Relaxed crystal structures

ScHf6N8 (Fm-3m), relaxed in r2SCAN+rVV10:
{"group": "Fm-3m", "cell": {"a": 8.95}, "sites": [["Sc", "4a", 0, 0, 0], ["Hf", "24d", 0, 0.25, 0.25], ["N", "8c", 0.25, 0.25, 0.25], ["N", "24e", 0.2428, 0, 0]]}

Sc3Hf2N5 (I4/mmm), relaxed in r2SCAN+rVV10:
{"group": "I4/mmm", "cell": {"a": 3.179, "c": 22.422}, "sites": [["Sc", "2a", 0, 0, 0], ["Sc", "4e", 0, 0, 0.2015], ["Hf", "4e", 0, 0, 0.3997], ["N", "2b", 0, 0, 0.5], ["N", "4e", 0, 0, 0.1004], ["N", "4e", 0, 0, 0.3011]]}

Sc2Hf3N6 (R-3m), relaxed in r2SCAN+rVV10:
{"group": "R-3m", "cell": {"a": 3.204, "c": 42.362}, "sites": [["Hf", "3a", 0, 0, 0], ["Hf", "6c", 0, 0, 0.2108], ["Sc", "6c", 0, 0, 0.3944], ["N", "6c", 0, 0, 0.3035], ["N", "6c", 0, 0, 0.0923], ["N", "6c", 0, 0, 0.4827]]}

Sc2Hf3N6 (C2/m), no spin, relaxed in r2SCAN+rVV10:
{"group": "C2/m", "cell": {"a": 5.552, "b": 3.216, "c": 13.987, "beta": 95.31}, "sites": [["Hf", "2a", 0, 0, 0], ["N", "4i", 0.6873, 0, 0.0909], ["Sc", "4i", 0.3773, 0, 0.1855], ["N", "4i", 0.0644, 0, 0.2806], ["Hf", "4i", 0.752, 0, 0.3728], ["N", "4i", 0.4322, 0, 0.4529]]}

Sc3Hf4N8 (R-3m), relaxed in r2SCAN+rVV10:
{"group": "R-3m", "cell": {"a": 3.285, "c": 56.612}, "sites": [["Sc", "3a", 0, 0, 0], ["Sc", "6c", 0, 0, 0.24], ["Hf", "6c", 0, 0, 0.3788], ["Hf", "6c", 0, 0, 0.1406], ["N", "6c", 0, 0, 0.31], ["N", "6c", 0, 0, 0.0661], ["N", "6c", 0, 0, 0.4443], ["N", "6c", 0, 0, 0.1822]]}

Sc3Hf4N8 (R-3m), no spin, relaxed in r2SCAN+rVV10:
{"group": "R-3m", "cell": {"a": 3.276, "c": 56.712}, "sites": [["Sc", "3a", 0, 0, 0], ["Hf", "6c", 0, 0, 0.2427], ["Sc", "6c", 0, 0, 0.3774], ["Hf", "6c", 0, 0, 0.1406], ["N", "6c", 0, 0, 0.3105], ["N", "6c", 0, 0, 0.0688], ["N", "6c", 0, 0, 0.4444], ["N", "6c", 0, 0, 0.1821]]}

Sc15Hf11N27 (P3m1), relaxed in r2SCAN+rVV10:
{"group": "P3m1", "cell": {"a": 3.205, "c": 68.442}, "sites": [["N", "1a", 0, 0, 0.0132], ["Hf", "1b", "1/3", "2/3", 0.0221], ["N", "1c", "2/3", "1/3", 0.0475], ["Hf", "1a", 0, 0, 0.064], ["N", "1b", "1/3", "2/3", 0.0829], ["Sc", "1c", "2/3", "1/3", 0.103], ["N", "1a", 0, 0, 0.1212], ["Sc", "1b", "1/3", "2/3", 0.1398], ["N", "1c", "2/3", "1/3", 0.1596], ["Hf", "1a", 0, 0, 0.178], ["N", "1b", "1/3", "2/3", 0.1964], ["Sc", "1c", "2/3", "1/3", 0.2163], ["N", "1a", 0, 0, 0.2347], ["Sc", "1b", "1/3", "2/3", 0.2531], ["N", "1c", "2/3", "1/3", 0.2729], ["Hf", "1a", 0, 0, 0.2913], ["N", "1b", "1/3", "2/3", 0.3098], ["Sc", "1c", "2/3", "1/3", 0.3295], ["N", "1a", 0, 0, 0.348], ["Sc", "1b", "1/3", "2/3", 0.3664], ["N", "1c", "2/3", "1/3", 0.3862], ["Hf", "1a", 0, 0, 0.4047], ["N", "1b", "1/3", "2/3", 0.4231], ["Sc", "1c", "2/3", "1/3", 0.4429], ["N", "1a", 0, 0, 0.4613], ["Sc", "1b", "1/3", "2/3", 0.4798], ["N", "1c", "2/3", "1/3", 0.4996], ["Hf", "1a", 0, 0, 0.518], ["N", "1b", "1/3", "2/3", 0.5364], ["Sc", "1c", "2/3", "1/3", 0.5562], ["N", "1a", 0, 0, 0.5746], ["Sc", "1b", "1/3", "2/3", 0.5931], ["N", "1c", "2/3", "1/3", 0.6129], ["Hf", "1a", 0, 0, 0.6313], ["N", "1b", "1/3", "2/3", 0.6498], ["Sc", "1c", "2/3", "1/3", 0.6695], ["N", "1a", 0, 0, 0.688], ["Sc", "1b", "1/3", "2/3", 0.7064], ["N", "1c", "2/3", "1/3", 0.7263], ["Hf", "1a", 0, 0, 0.7446], ["N", "1b", "1/3", "2/3", 0.7632], ["Sc", "1c", "2/3", "1/3", 0.7825], ["N", "1a", 0, 0, 0.8018], ["Hf", "1b", "1/3", "2/3", 0.8204], ["N", "1c", "2/3", "1/3", 0.8389], ["Sc", "1a", 0, 0, 0.8582], ["N", "1b", "1/3", "2/3", 0.8776], ["Hf", "1c", "2/3", "1/3", 0.8961], ["N", "1a", 0, 0, 0.9141], ["Sc", "1b", "1/3", "2/3", 0.9357], ["N", "1c", "2/3", "1/3", 0.9516], ["Hf", "1a", 0, 0, 0.9752], ["N", "1b", "1/3", "2/3", 0.986]]}

Sc22Hf16N39 (P3m1), relaxed in r2SCAN+rVV10:
{"group": "P3m1", "cell": {"a": 3.196, "c": 99.69}, "sites": [["N", "1a", 0, 0, 0.0091], ["Hf", "1b", "1/3", "2/3", 0.0153], ["N", "1c", "2/3", "1/3", 0.0328], ["Hf", "1a", 0, 0, 0.0441], ["N", "1b", "1/3", "2/3", 0.0571], ["Sc", "1c", "2/3", "1/3", 0.0709], ["N", "1a", 0, 0, 0.0834], ["Sc", "1b", "1/3", "2/3", 0.0962], ["N", "1c", "2/3", "1/3", 0.1098], ["Hf", "1a", 0, 0, 0.1225], ["N", "1b", "1/3", "2/3", 0.1351], ["Sc", "1c", "2/3", "1/3", 0.1488], ["N", "1a", 0, 0, 0.1614], ["Sc", "1b", "1/3", "2/3", 0.1741], ["N", "1c", "2/3", "1/3", 0.1877], ["Hf", "1a", 0, 0, 0.2004], ["N", "1b", "1/3", "2/3", 0.2131], ["Sc", "1c", "2/3", "1/3", 0.2264], ["N", "1a", 0, 0, 0.2397], ["Hf", "1b", "1/3", "2/3", 0.2524], ["N", "1c", "2/3", "1/3", 0.2651], ["Sc", "1a", 0, 0, 0.2787], ["N", "1b", "1/3", "2/3", 0.2914], ["Sc", "1c", "2/3", "1/3", 0.3041], ["N", "1a", 0, 0, 0.3176], ["Hf", "1b", "1/3", "2/3", 0.3304], ["N", "1c", "2/3", "1/3", 0.3431], ["Sc", "1a", 0, 0, 0.3564], ["N", "1b", "1/3", "2/3", 0.3696], ["Hf", "1c", "2/3", "1/3", 0.3824], ["N", "1a", 0, 0, 0.3951], ["Sc", "1b", "1/3", "2/3", 0.4086], ["N", "1c", "2/3", "1/3", 0.4213], ["Sc", "1a", 0, 0, 0.434], ["N", "1b", "1/3", "2/3", 0.4476], ["Hf", "1c", "2/3", "1/3", 0.4603], ["N", "1a", 0, 0, 0.473], ["Sc", "1b", "1/3", "2/3", 0.4863], ["N", "1c", "2/3", "1/3", 0.4996], ["Hf", "1a", 0, 0, 0.5123], ["N", "1b", "1/3", "2/3", 0.525], ["Sc", "1c", "2/3", "1/3", 0.5386], ["N", "1a", 0, 0, 0.5513], ["Sc", "1b", "1/3", "2/3", 0.564], ["N", "1c", "2/3", "1/3", 0.5775], ["Hf", "1a", 0, 0, 0.5902], ["N", "1b", "1/3", "2/3", 0.603], ["Sc", "1c", "2/3", "1/3", 0.6163], ["N", "1a", 0, 0, 0.6295], ["Hf", "1b", "1/3", "2/3", 0.6423], ["N", "1c", "2/3", "1/3", 0.655], ["Sc", "1a", 0, 0, 0.6685], ["N", "1b", "1/3", "2/3", 0.6812], ["Sc", "1c", "2/3", "1/3", 0.6939], ["N", "1a", 0, 0, 0.7075], ["Hf", "1b", "1/3", "2/3", 0.7202], ["N", "1c", "2/3", "1/3", 0.7329], ["Sc", "1a", 0, 0, 0.7465], ["N", "1b", "1/3", "2/3", 0.7592], ["Sc", "1c", "2/3", "1/3", 0.7719], ["N", "1a", 0, 0, 0.7855], ["Hf", "1b", "1/3", "2/3", 0.7981], ["N", "1c", "2/3", "1/3", 0.8108], ["Sc", "1a", 0, 0, 0.8245], ["N", "1b", "1/3", "2/3", 0.8371], ["Sc", "1c", "2/3", "1/3", 0.8498], ["N", "1a", 0, 0, 0.8634], ["Hf", "1b", "1/3", "2/3", 0.876], ["N", "1c", "2/3", "1/3", 0.8888], ["Sc", "1a", 0, 0, 0.902], ["N", "1b", "1/3", "2/3", 0.9154], ["Hf", "1c", "2/3", "1/3", 0.9281], ["N", "1a", 0, 0, 0.9405], ["Sc", "1b", "1/3", "2/3", 0.9553], ["N", "1c", "2/3", "1/3", 0.9663], ["Hf", "1a", 0, 0, 0.9824], ["N", "1b", "1/3", "2/3", 0.99]]}

Sc13Hf15N29 (R3m), relaxed in r2SCAN+rVV10:
{"group": "R3m", "cell": {"a": 3.204, "c": 221.059}, "sites": [["N", "3a", 0, 0, 0.0041], ["Hf", "3a", 0, 0, 0.6735], ["N", "3a", 0, 0, 0.3481], ["Hf", "3a", 0, 0, 0.0198], ["N", "3a", 0, 0, 0.6924], ["Sc", "3a", 0, 0, 0.3651], ["N", "3a", 0, 0, 0.0377], ["Hf", "3a", 0, 0, 0.7101], ["N", "3a", 0, 0, 0.3825], ["Sc", "3a", 0, 0, 0.0552], ["N", "3a", 0, 0, 0.7278], ["Hf", "3a", 0, 0, 0.4002], ["N", "3a", 0, 0, 0.0726], ["Sc", "3a", 0, 0, 0.7453], ["N", "3a", 0, 0, 0.4179], ["Hf", "3a", 0, 0, 0.0903], ["N", "3a", 0, 0, 0.7627], ["Sc", "3a", 0, 0, 0.4354], ["N", "3a", 0, 0, 0.108], ["Hf", "3a", 0, 0, 0.7804], ["N", "3a", 0, 0, 0.4528], ["Sc", "3a", 0, 0, 0.1254], ["N", "3a", 0, 0, 0.7981], ["Hf", "3a", 0, 0, 0.4705], ["N", "3a", 0, 0, 0.1429], ["Sc", "3a", 0, 0, 0.8155], ["N", "3a", 0, 0, 0.4882], ["Hf", "3a", 0, 0, 0.1606], ["N", "3a", 0, 0, 0.833], ["Sc", "3a", 0, 0, 0.5056], ["N", "3a", 0, 0, 0.1783], ["Hf", "3a", 0, 0, 0.8507], ["N", "3a", 0, 0, 0.5231], ["Sc", "3a", 0, 0, 0.1957], ["N", "3a", 0, 0, 0.8684], ["Hf", "3a", 0, 0, 0.5408], ["N", "3a", 0, 0, 0.2132], ["Sc", "3a", 0, 0, 0.8858], ["N", "3a", 0, 0, 0.5585], ["Hf", "3a", 0, 0, 0.2309], ["N", "3a", 0, 0, 0.9033], ["Sc", "3a", 0, 0, 0.5759], ["N", "3a", 0, 0, 0.2485], ["Hf", "3a", 0, 0, 0.9209], ["N", "3a", 0, 0, 0.5934], ["Sc", "3a", 0, 0, 0.266], ["N", "3a", 0, 0, 0.9386], ["Hf", "3a", 0, 0, 0.6111], ["N", "3a", 0, 0, 0.2834], ["Sc", "3a", 0, 0, 0.9561], ["N", "3a", 0, 0, 0.6288], ["Hf", "3a", 0, 0, 0.3012], ["N", "3a", 0, 0, 0.9734], ["Sc", "3a", 0, 0, 0.6467], ["N", "3a", 0, 0, 0.3184], ["Hf", "3a", 0, 0, 0.9923], ["N", "3a", 0, 0, 0.6623]]}

Hf28N29 (R-3m), relaxed in r2SCAN+rVV10:
{"group": "R-3m", "cell": {"a": 3.18, "c": 228.192}, "sites": [["N", "3a", 0, 0, 0], ["Hf", "6c", 0, 0, 0.6724], ["N", "6c", 0, 0, 0.3446], ["Hf", "6c", 0, 0, 0.0174], ["N", "6c", 0, 0, 0.3569], ["Hf", "6c", 0, 0, 0.6957], ["N", "6c", 0, 0, 0.0345], ["Hf", "6c", 0, 0, 0.374], ["N", "6c", 0, 0, 0.0468], ["Hf", "6c", 0, 0, 0.719], ["N", "6c", 0, 0, 0.3911], ["Hf", "6c", 0, 0, 0.0639], ["N", "6c", 0, 0, 0.4034], ["Hf", "6c", 0, 0, 0.7422], ["N", "6c", 0, 0, 0.0811], ["Hf", "6c", 0, 0, 0.4206], ["N", "6c", 0, 0, 0.0934], ["Hf", "6c", 0, 0, 0.7655], ["N", "6c", 0, 0, 0.4377], ["Hf", "6c", 0, 0, 0.1105], ["N", "6c", 0, 0, 0.45], ["Hf", "6c", 0, 0, 0.7888], ["N", "6c", 0, 0, 0.1276], ["Hf", "6c", 0, 0, 0.4671], ["N", "6c", 0, 0, 0.1399], ["Hf", "6c", 0, 0, 0.8121], ["N", "6c", 0, 0, 0.484], ["Hf", "6c", 0, 0, 0.158], ["N", "6c", 0, 0, 0.8279]]}

Hf7N8 (R-3m), no spin, relaxed in r2SCAN+rVV10:
{"group": "R-3m", "cell": {"a": 3.263, "c": 57.441}, "sites": [["Hf", "3a", 0, 0, 0], ["N", "6c", 0, 0, 0.6878], ["Hf", "6c", 0, 0, 0.3789], ["N", "6c", 0, 0, 0.7365], ["Hf", "6c", 0, 0, 0.091], ["N", "6c", 0, 0, 0.4448], ["Hf", "6c", 0, 0, 0.8073], ["N", "6c", 0, 0, 0.1514]]}

Hf23N24 (R-3m), relaxed in r2SCAN+rVV10:
{"group": "R-3m", "cell": {"a": 3.182, "c": 188.289}, "sites": [["Hf", "3a", 0, 0, 0], ["N", "6c", 0, 0, 0.6733], ["Hf", "6c", 0, 0, 0.3474], ["N", "6c", 0, 0, 0.6882], ["Hf", "6c", 0, 0, 0.0282], ["N", "6c", 0, 0, 0.3682], ["Hf", "6c", 0, 0, 0.709], ["N", "6c", 0, 0, 0.3831], ["Hf", "6c", 0, 0, 0.0564], ["N", "6c", 0, 0, 0.7297], ["Hf", "6c", 0, 0, 0.4038], ["N", "6c", 0, 0, 0.7446], ["Hf", "6c", 0, 0, 0.0846], ["N", "6c", 0, 0, 0.4246], ["Hf", "6c", 0, 0, 0.7654], ["N", "6c", 0, 0, 0.4395], ["Hf", "6c", 0, 0, 0.1128], ["N", "6c", 0, 0, 0.7861], ["Hf", "6c", 0, 0, 0.4602], ["N", "6c", 0, 0, 0.801], ["Hf", "6c", 0, 0, 0.141], ["N", "6c", 0, 0, 0.4807], ["Hf", "6c", 0, 0, 0.8228], ["N", "6c", 0, 0, 0.1602]]}

Sc13Hf15N29 (P1), relaxed in r2SCAN+rVV10:
{"group": "P1", "cell": {"a": 9.523, "b": 8.403, "c": 8.401, "alpha": 85.88, "beta": 100.88, "gamma": 86.41}, "sites": [["N", "1a", 0.776, 0.086, 0.017], ["Sc", "1a", 0.5542, 0.1716, 0.0319], ["N", "1a", 0.3328, 0.2554, 0.0506], ["Hf", "1a", 0.1098, 0.337, 0.0669], ["N", "1a", 0.8872, 0.4276, 0.0845], ["Sc", "1a", 0.6628, 0.5121, 0.1024], ["N", "1a", 0.438, 0.6022, 0.1231], ["Hf", "1a", 0.211, 0.692, 0.136], ["N", "1a", 0.9894, 0.7639, 0.1602], ["Hf", "1a", 0.7717, 0.8618, 0.1676], ["N", "1a", 0.5425, 0.9448, 0.1915], ["Hf", "1a", 0.3105, 0.031, 0.1997], ["N", "1a", 0.0974, 0.1224, 0.231], ["Hf", "1a", 0.8722, 0.2006, 0.234], ["N", "1a", 0.6476, 0.2864, 0.2588], ["Sc", "1a", 0.421, 0.3748, 0.2746], ["N", "1a", 0.1964, 0.4629, 0.2893], ["Sc", "1a", 0.972, 0.5433, 0.3132], ["N", "1a", 0.7464, 0.6367, 0.3255], ["Hf", "1a", 0.5246, 0.7171, 0.344], ["N", "1a", 0.3012, 0.807, 0.3623], ["Hf", "1a", 0.0747, 0.8943, 0.3724], ["N", "1a", 0.8526, 0.9804, 0.3963], ["Hf", "1a", 0.63, 0.0681, 0.4132], ["N", "1a", 0.4061, 0.1488, 0.43], ["Sc", "1a", 0.1826, 0.2424, 0.4517], ["N", "1a", 0.9556, 0.3203, 0.4649], ["Sc", "1a", 0.7323, 0.4112, 0.4837], ["N", "1a", 0.5079, 0.4995, 0.4974], ["Sc", "1a", 0.2831, 0.5807, 0.5168], ["N", "1a", 0.0599, 0.6733, 0.5338], ["Sc", "1a", 0.8342, 0.7517, 0.5481], ["N", "1a", 0.6096, 0.8434, 0.5669], ["Hf", "1a", 0.3855, 0.9279, 0.5867], ["N", "1a", 0.1632, 0.0134, 0.6024], ["Hf", "1a", 0.9421, 0.0994, 0.6267], ["N", "1a", 0.7155, 0.1859, 0.6365], ["Sc", "1a", 0.4907, 0.2766, 0.6548], ["N", "1a", 0.2669, 0.358, 0.6738], ["Sc", "1a", 0.0432, 0.4503, 0.686], ["N", "1a", 0.8189, 0.531, 0.7095], ["Sc", "1a", 0.5944, 0.6169, 0.7253], ["N", "1a", 0.368, 0.7071, 0.7401], ["Hf", "1a", 0.1438, 0.793, 0.765], ["N", "1a", 0.9181, 0.8716, 0.7676], ["Hf", "1a", 0.7036, 0.9635, 0.7975], ["N", "1a", 0.4731, 0.0475, 0.8076], ["Hf", "1a", 0.2452, 0.1333, 0.8296], ["N", "1a", 0.0258, 0.2299, 0.8383], ["Hf", "1a", 0.803, 0.3016, 0.8624], ["N", "1a", 0.579, 0.3923, 0.8778], ["Sc", "1a", 0.3535, 0.4804, 0.8958], ["N", "1a", 0.1282, 0.5662, 0.9143], ["Hf", "1a", 0.9054, 0.6566, 0.9314], ["N", "1a", 0.6826, 0.7385, 0.948], ["Sc", "1a", 0.461, 0.8224, 0.965], ["N", "1a", 0.2396, 0.9074, 0.9815]]}

Sc13Hf15N29 (Cm), relaxed in r2SCAN+rVV10:
{"group": "Cm", "cell": {"a": 29.046, "b": 3.181, "c": 14.887, "beta": 106.5}, "sites": [["N", "2a", 0.4483, 0, 0.017], ["Hf", "2a", 0.9019, 0, 0.0325], ["N", "2a", 0.3511, 0, 0.0497], ["Sc", "2a", 0.7997, 0, 0.0655], ["N", "2a", 0.2483, 0, 0.0856], ["Hf", "2a", 0.6972, 0, 0.1009], ["N", "2a", 0.1445, 0, 0.1167], ["Hf", "2a", 0.59, 0, 0.1271], ["N", "2a", 0.0424, 0, 0.1553], ["Hf", "2a", 0.4897, 0, 0.1599], ["N", "2a", 0.939, 0, 0.1846], ["Sc", "2a", 0.3863, 0, 0.2047], ["N", "2a", 0.8345, 0, 0.2235], ["Hf", "2a", 0.2834, 0, 0.2397], ["N", "2a", 0.7315, 0, 0.2551], ["Sc", "2a", 0.1792, 0, 0.2728], ["N", "2a", 0.6267, 0, 0.2888], ["Hf", "2a", 0.0763, 0, 0.3102], ["N", "2a", 0.5246, 0, 0.3212], ["Sc", "2a", 0.9729, 0, 0.3417], ["N", "2a", 0.4206, 0, 0.3595], ["Hf", "2a", 0.8705, 0, 0.378], ["N", "2a", 0.3181, 0, 0.3943], ["Sc", "2a", 0.7651, 0, 0.4112], ["N", "2a", 0.2133, 0, 0.4284], ["Hf", "2a", 0.6631, 0, 0.4457], ["N", "2a", 0.111, 0, 0.4632], ["Sc", "2a", 0.5578, 0, 0.4809], ["N", "2a", 0.0074, 0, 0.4976], ["Sc", "2a", 0.457, 0, 0.5144], ["N", "2a", 0.9038, 0, 0.5322], ["Hf", "2a", 0.3515, 0, 0.5496], ["N", "2a", 0.8015, 0, 0.5668], ["Sc", "2a", 0.2495, 0, 0.5837], ["N", "2a", 0.6968, 0, 0.6011], ["Hf", "2a", 0.1445, 0, 0.6173], ["N", "2a", 0.5943, 0, 0.6359], ["Sc", "2a", 0.042, 0, 0.6534], ["N", "2a", 0.4901, 0, 0.6738], ["Hf", "2a", 0.9384, 0, 0.6851], ["N", "2a", 0.388, 0, 0.7062], ["Sc", "2a", 0.8354, 0, 0.7237], ["N", "2a", 0.2829, 0, 0.7394], ["Hf", "2a", 0.7323, 0, 0.7568], ["N", "2a", 0.1804, 0, 0.7715], ["Sc", "2a", 0.6286, 0, 0.7906], ["N", "2a", 0.0757, 0, 0.8101], ["Hf", "2a", 0.5249, 0, 0.8343], ["N", "2a", 0.9723, 0, 0.8395], ["Hf", "2a", 0.4248, 0, 0.8681], ["N", "2a", 0.8711, 0, 0.8786], ["Sc", "2a", 0.3175, 0, 0.894], ["N", "2a", 0.7658, 0, 0.9089], ["Sc", "2a", 0.2153, 0, 0.9281], ["N", "2a", 0.6638, 0, 0.9461], ["Hf", "2a", 0.1118, 0, 0.9613], ["N", "2a", 0.5661, 0, 0.978]]}
